Relaxed crystal structures

Y3Sn (P63/mmc), relaxed in r2SCAN:
{"group": "P6_3/mmc", "cell": {"a": 6.874, "c": 5.605}, "sites": [["Y", "6h", 0.8289, 0.6578, 0.25], ["Sn", "2c", "1/3", "2/3", 0.25]]}

La3Sn (P63/mmc), relaxed in r2SCAN:
{"group": "P6_3/mmc", "cell": {"a": 7.279, "c": 5.63}, "sites": [["La", "6h", 0.8199, 0.6398, 0.25], ["Sn", "2c", "1/3", "2/3", 0.25]]}

La3Sn (Cmcm), relaxed in r2SCAN:
{"group": "Cmcm", "cell": {"a": 7.374, "b": 12.455, "c": 5.618}, "sites": [["La", "4c", 0, 0.819, 0.25], ["La", "8g", 0.2617, 0.0975, 0.25], ["Sn", "4c", 0, 0.3381, 0.25]]}

La3Sn (Cmcm), relaxed in r2SCAN:
{"group": "Cmcm", "cell": {"a": 7.15, "b": 12.98, "c": 5.589}, "sites": [["La", "4c", 0, 0.8196, 0.25], ["La", "8g", 0.2828, 0.0724, 0.25], ["Sn", "4c", 0, 0.328, 0.25]]}

Sr3Sn (P63/m), relaxed in r2SCAN:
{"group": "P6_3/m", "cell": {"a": 7.976, "c": 5.803}, "sites": [["Sr", "6h", 0.895, 0.6442, 0.25], ["Sn", "2c", "1/3", "2/3", 0.25]]}

La3Sn (I-4), no spin, relaxed in r2SCAN:
{"group": "I-4", "cell": {"a": 13.106, "c": 6.569}, "sites": [["La", "8g", 0.0757, 0.111, 0.2633], ["La", "8g", 0.3574, 0.0335, 0.98], ["La", "8g", 0.1761, 0.2169, 0.757], ["Sn", "8g", 0.2999, 0.0448, 0.4737]]}

La3Sn (Pm-3n), relaxed in r2SCAN:
{"group": "Pm-3n", "cell": {"a": 6.465}, "sites": [["La", "6c", 0.25, 0, 0.5], ["Sn", "2a", 0, 0, 0]]}

La3Sn (Pnma), no spin, relaxed in r2SCAN:
{"group": "Pnma", "cell": {"a": 8.297, "b": 10.36, "c": 6.625}, "sites": [["La", "4c", 0.0259, 0.25, 0.8757], ["La", "8d", 0.1928, 0.0433, 0.3945], ["Sn", "4c", 0.8869, 0.25, 0.3982]]}
